Relaxed structures: P63/mmc Mg(0001) on P-421c Pd4S(100)

10 cells of Mg(0001) on 3 of Pd4S(100), with [1-100] along [001]; the film is strained by +2.9% and −1.9% in the plane and −0.1% along its normal. The learned potential PET-MAD placed the film on the substrate, for up to three pairs of terminations. DFT then relaxed up to 6 Å on each side of the interface, with the rest of the substrate held and the rest of the film rigid, and the same atoms of each slab alone.

The interface (Mg50Pd60S15), relaxed in r2SCAN+rVV10:
125
Lattice="0 5.5993 0 -15.4069 0 0 0 0 38.4" pbc="T T F"
S -12.692 3.043 7.208
S -7.556 3.043 7.208
S -2.421 3.043 7.208
Pd -11.534 4.874 8.089
Pd -6.399 4.874 8.089
Pd -1.263 4.874 8.089
Pd -10.922 2.087 8.307
Pd -5.787 2.087 8.307
Pd -0.651 2.087 8.307
Pd -13.486 1.226 8.487
Pd -8.35 1.226 8.487
Pd -3.215 1.226 8.487
Pd -14.101 4.008 8.76
Pd -8.965 4.008 8.76
Pd -3.829 4.008 8.76
S -15.256 0.277 9.626
S -10.12 0.277 9.626
S -4.984 0.277 9.626
Pd -11.864 3.659 10.462
Pd -6.728 3.659 10.462
Pd -1.593 3.659 10.462
Pd -12.016 0.851 10.893
Pd -6.88 0.851 10.893
Pd -1.744 0.851 10.893
Pd -14.608 2.11 11.047
Pd -9.472 2.11 11.047
Pd -4.337 2.11 11.047
Pd -14.33 4.847 11.478
Pd -9.195 4.847 11.478
Pd -4.059 4.847 11.478
S -12.816 2.806 12.32
S -7.68 2.806 12.32
S -2.545 2.806 12.32
Pd -11.463 4.717 13.01
Pd -6.328 4.717 13.01
Pd -1.192 4.717 13.01
Pd -11.029 1.918 13.444
Pd -5.893 1.918 13.444
Pd -0.757 1.918 13.444
Pd -13.596 0.882 13.628
Pd -8.461 0.882 13.628
Pd -3.325 0.882 13.628
Pd -14.04 3.688 14.042
Pd -3.781 3.701 14.038
Pd -8.922 3.717 14.052
S -10.304 0.031 14.727
S -15.372 0.022 14.837
S -5.141 5.593 14.795
Pd -1.317 3.686 15.454
Pd -11.663 3.674 15.609
Pd -6.604 3.598 15.662
Pd -6.966 0.717 16.05
Pd -12.011 0.877 16.04
Pd -1.85 0.9 15.988
Pd -4.416 1.873 16.206
Pd -14.672 1.882 16.257
Pd -9.412 2.178 16.324
Pd -14.119 4.706 16.624
Pd -4.02 4.669 16.635
Pd -9.33 4.99 16.63
S -2.52 2.849 17.162
S -12.821 2.707 17.413
S -7.44 2.522 17.516
Pd -1.112 4.741 17.926
Pd -11.718 4.552 18.414
Pd -5.743 1.27 18.581
Pd -10.998 1.586 18.586
Pd -6.217 4.228 18.578
Pd -0.989 1.951 18.739
Pd -8.463 0.789 18.83
Pd -3.239 0.487 18.872
Pd -13.859 0.952 18.867
Pd -9.017 3.669 18.904
Pd -3.674 3.327 19.114
Pd -14.288 3.773 19.216
Mg -1.163 4.956 20.426
Mg -10.41 5.271 20.547
Mg -12.163 2.576 20.581
Mg -5.791 2.466 20.781
Mg -7.43 5.1 20.763
Mg -4.491 5.162 20.819
Mg -2.656 2.028 20.984
Mg -15.086 2.162 21.02
Mg -9.067 2.266 20.965
Mg -13.374 5.269 21.026
Mg -10.526 1.266 23.424
Mg -7.4 1.304 23.425
Mg -15.1 4.115 23.434
Mg -8.945 4.126 23.431
Mg -2.765 4.098 23.359
Mg -1.215 1.245 23.513
Mg -13.543 1.333 23.547
Mg -4.341 1.287 23.488
Mg -11.982 4.072 23.45
Mg -5.879 4.097 23.464
Mg -15.101 2.292 26.014
Mg -12.019 2.292 26.014
Mg -8.938 2.292 26.014
Mg -5.856 2.292 26.014
Mg -2.775 2.292 26.014
Mg -13.56 5.092 26.014
Mg -10.479 5.092 26.014
Mg -7.397 5.092 26.014
Mg -4.316 5.092 26.014
Mg -1.234 5.092 26.014
Mg -13.559 1.303 28.604
Mg -10.477 1.303 28.604
Mg -7.396 1.303 28.604
Mg -4.314 1.303 28.604
Mg -1.233 1.303 28.604
Mg -15.099 4.103 28.604
Mg -12.018 4.103 28.604
Mg -8.937 4.103 28.604
Mg -5.855 4.103 28.604
Mg -2.774 4.103 28.604
Mg -15.099 2.292 31.213
Mg -12.018 2.292 31.213
Mg -8.937 2.292 31.213
Mg -5.855 2.292 31.213
Mg -2.774 2.292 31.213
Mg -13.559 5.091 31.213
Mg -10.477 5.091 31.213
Mg -7.396 5.091 31.213
Mg -4.314 5.091 31.213
Mg -1.233 5.091 31.213

The strained slab of P63/mmc Mg(0001) alone (Mg50), relaxed in r2SCAN+rVV10:
50
Lattice="0 5.5993 0 -15.4069 0 0 0 0 24" pbc="T T F"
Mg -15.103 2.301 6.805
Mg -12.022 2.298 6.807
Mg -8.939 2.299 6.806
Mg -5.859 2.298 6.807
Mg -2.778 2.3 6.808
Mg -13.559 5.098 6.806
Mg -10.483 5.095 6.807
Mg -7.4 5.1 6.803
Mg -4.319 5.098 6.808
Mg -1.236 5.099 6.808
Mg -13.562 1.298 9.413
Mg -10.483 1.3 9.414
Mg -7.399 1.298 9.415
Mg -4.318 1.301 9.415
Mg -1.236 1.303 9.415
Mg -15.101 4.1 9.414
Mg -12.019 4.099 9.415
Mg -8.938 4.1 9.414
Mg -5.858 4.099 9.413
Mg -2.777 4.102 9.415
Mg -15.102 2.3 11.997
Mg -12.02 2.3 11.997
Mg -8.939 2.3 11.997
Mg -5.857 2.3 11.997
Mg -2.776 2.3 11.997
Mg -13.561 5.1 11.997
Mg -10.48 5.1 11.997
Mg -7.398 5.1 11.997
Mg -4.317 5.1 11.997
Mg -1.236 5.1 11.997
Mg -13.56 1.311 14.587
Mg -10.478 1.311 14.587
Mg -7.397 1.311 14.587
Mg -4.316 1.311 14.587
Mg -1.234 1.311 14.587
Mg -15.1 4.111 14.587
Mg -12.019 4.111 14.587
Mg -8.938 4.111 14.587
Mg -5.856 4.111 14.587
Mg -2.775 4.111 14.587
Mg -15.1 2.299 17.197
Mg -12.019 2.299 17.197
Mg -8.938 2.299 17.197
Mg -5.856 2.299 17.197
Mg -2.775 2.299 17.197
Mg -13.56 5.099 17.197
Mg -10.478 5.099 17.197
Mg -7.397 5.099 17.197
Mg -4.315 5.099 17.197
Mg -1.234 5.099 17.197

The interface (Mg50Pd60S15), relaxed in r2SCAN+rVV10:
125
Lattice="0 5.5993 0 -15.4069 0 0 0 0 38.4" pbc="T T F"
Pd -12.019 5.065 7.369
Pd -6.883 5.065 7.369
Pd -1.748 5.065 7.369
Pd -11.274 2.45 7.771
Pd -6.139 2.45 7.771
Pd -1.003 2.45 7.771
Pd -14.446 4.241 8.064
Pd -9.311 4.241 8.064
Pd -4.175 4.241 8.064
Pd -13.738 1.624 8.18
Pd -8.602 1.624 8.18
Pd -3.467 1.624 8.18
S -10.489 0.487 8.593
S -5.353 0.487 8.593
S -0.218 0.487 8.593
Pd -12.291 3.959 9.788
Pd -7.155 3.959 9.788
Pd -2.02 3.959 9.788
Pd -12.051 1.111 10.266
Pd -6.916 1.111 10.266
Pd -1.78 1.111 10.266
Pd -14.85 2.837 10.54
Pd -9.715 2.837 10.54
Pd -4.579 2.837 10.54
Pd -14.605 5.594 10.605
Pd -9.469 5.594 10.605
Pd -4.334 5.594 10.605
S -12.851 2.82 11.663
S -7.715 2.82 11.663
S -2.579 2.82 11.663
Pd -11.463 4.717 12.341
Pd -6.328 4.717 12.341
Pd -1.192 4.717 12.341
Pd -11.029 1.918 12.776
Pd -5.893 1.918 12.776
Pd -0.757 1.918 12.776
Pd -13.596 0.882 12.96
Pd -8.461 0.882 12.96
Pd -3.325 0.882 12.96
Pd -14.031 3.682 13.395
Pd -8.895 3.682 13.395
Pd -3.76 3.682 13.395
S -0.031 0.019 14.166
S -10.28 5.556 14.168
S -5.126 5.567 14.184
Pd -6.518 3.646 14.901
Pd -11.635 3.673 14.905
Pd -1.385 3.72 14.912
Pd -12.143 0.846 15.282
Pd -6.973 0.804 15.355
Pd -1.826 0.901 15.415
Pd -9.52 1.846 15.407
Pd -4.402 1.851 15.485
Pd -14.716 1.913 15.583
Pd -14.259 4.743 16.01
Pd -9.154 4.645 16.08
Pd -4.006 4.608 16.06
S -7.775 2.759 16.62
S -12.921 2.877 16.627
S -2.577 2.808 16.677
Pd -11.052 1.884 17.639
Pd -6.652 4.547 17.61
Pd -11.711 4.659 17.612
Pd -1.274 4.736 17.556
Pd -5.938 1.863 17.845
Pd -3.359 0.903 18.08
Pd -13.594 1.124 18.191
Pd -8.478 1.075 18.218
Pd -0.946 2.091 18.31
Pd -14.147 3.784 18.673
Pd -3.757 3.559 18.802
Pd -9.236 3.724 18.827
S -5.179 5.521 19.063
S -10.418 0.216 19.161
S -15.384 0.169 19.297
Mg -11.86 2.526 19.963
Mg -1.51 4.202 20.225
Mg -7.294 4.8 20.288
Mg -2.577 1.619 20.548
Mg -5.62 2.042 20.468
Mg -13.099 5.213 20.554
Mg -8.777 1.934 20.732
Mg -14.777 2.2 20.678
Mg -10.1 4.607 21.221
Mg -4.226 4.616 21.15
Mg -13.191 3.054 23.136
Mg -7.073 3.084 23.118
Mg -14.828 0.194 23.234
Mg -0.953 2.967 23.207
Mg -2.463 0.119 23.28
Mg -11.75 0.247 23.331
Mg -8.6 0.227 23.371
Mg -5.622 0.244 23.365
Mg -4.026 2.839 23.391
Mg -10.159 2.886 23.455
Mg -14.806 1.973 25.866
Mg -11.724 1.973 25.866
Mg -8.643 1.973 25.866
Mg -5.561 1.973 25.866
Mg -2.48 1.973 25.866
Mg -13.265 4.773 25.866
Mg -10.183 4.773 25.866
Mg -7.102 4.773 25.866
Mg -4.021 4.773 25.866
Mg -0.939 4.773 25.866
Mg -14.804 0.163 28.456
Mg -11.723 0.163 28.456
Mg -8.642 0.163 28.456
Mg -5.56 0.163 28.456
Mg -2.479 0.163 28.456
Mg -13.264 2.962 28.456
Mg -10.182 2.962 28.456
Mg -7.101 2.962 28.456
Mg -4.019 2.962 28.456
Mg -0.938 2.962 28.456
Mg -14.804 1.974 31.065
Mg -11.723 1.974 31.065
Mg -8.641 1.974 31.065
Mg -5.56 1.974 31.065
Mg -2.479 1.974 31.065
Mg -13.263 4.773 31.065
Mg -10.182 4.773 31.065
Mg -7.101 4.773 31.065
Mg -4.019 4.773 31.065
Mg -0.938 4.773 31.065
